Relaxed point defects in MgSe (P63/mmc)

Each is one defect in a periodic cell, named by the atoms that it adds and removes. Nearby atoms may have rearranged, and its site needn't be the most stable one. Unless it was free, the lattice is the bulk crystal's, which may come from another functional.

Li in place of one Mg atom (LiMg23Se24, charge +1), relaxed in r2SCAN+rVV10:
48
Lattice="8.9777 0 -5.5794 -4.4888 7.7749 -5.5794 4.4888 7.7749 5.5794" pbc="T T T"
Se 4.951 10.064 -7.413
Mg 2.206 8.996 -7.107
Mg 4.46 5.156 -6.965
Se 2.217 6.421 -7.013
Se 6.744 6.407 -6.96
Mg 7.073 8.891 -6.662
Li 8.614 2.785 -4.554
Se 2.379 9.157 -4.397
Mg 4.431 2.556 -4.277
Se 4.485 12.824 -4.336
Se 6.618 1.288 -4.16
Se 4.456 5.126 -4.165
Se 8.988 5.242 -4.22
Se -0.038 5.301 -4.161
Mg 2.261 6.532 -4.216
Se 8.938 12.959 -4.19
Mg 6.674 14.243 -4.219
Mg 6.719 6.411 -4.144
Mg -2.352 6.57 -4.078
Se 6.747 9.052 -4.116
Mg 0.01 10.435 -4.11
Mg 9.011 10.396 -4.11
Mg 4.546 10.346 -3.854
Se -2.703 9.381 -3.834
Mg 2.156 1.32 -1.721
Mg 9.079 5.115 -1.569
Se -0.007 2.611 -1.487
Mg 4.464 5.128 -1.374
Mg 0.057 5.192 -1.371
Se 6.755 6.374 -1.418
Se 2.285 6.532 -1.442
Se 11.248 6.497 -1.398
Mg 6.779 8.982 -1.392
Mg 11.231 9.071 -1.371
Se 0.138 10.365 -1.435
Se 8.98 10.35 -1.413
Mg 0.023 13.003 -1.373
Mg 2.339 9.074 -1.269
Se 4.544 10.402 -1.298
Mg 4.453 13.004 -1.296
Se 2.245 14.366 -1.288
Se 4.345 2.507 -1.215
Mg 6.769 6.419 1.32
Se 6.696 9.023 1.291
Se 4.5 5.235 1.432
Mg 2.238 6.512 1.398
Se 2.241 9.09 1.411
Mg 4.452 10.455 1.448
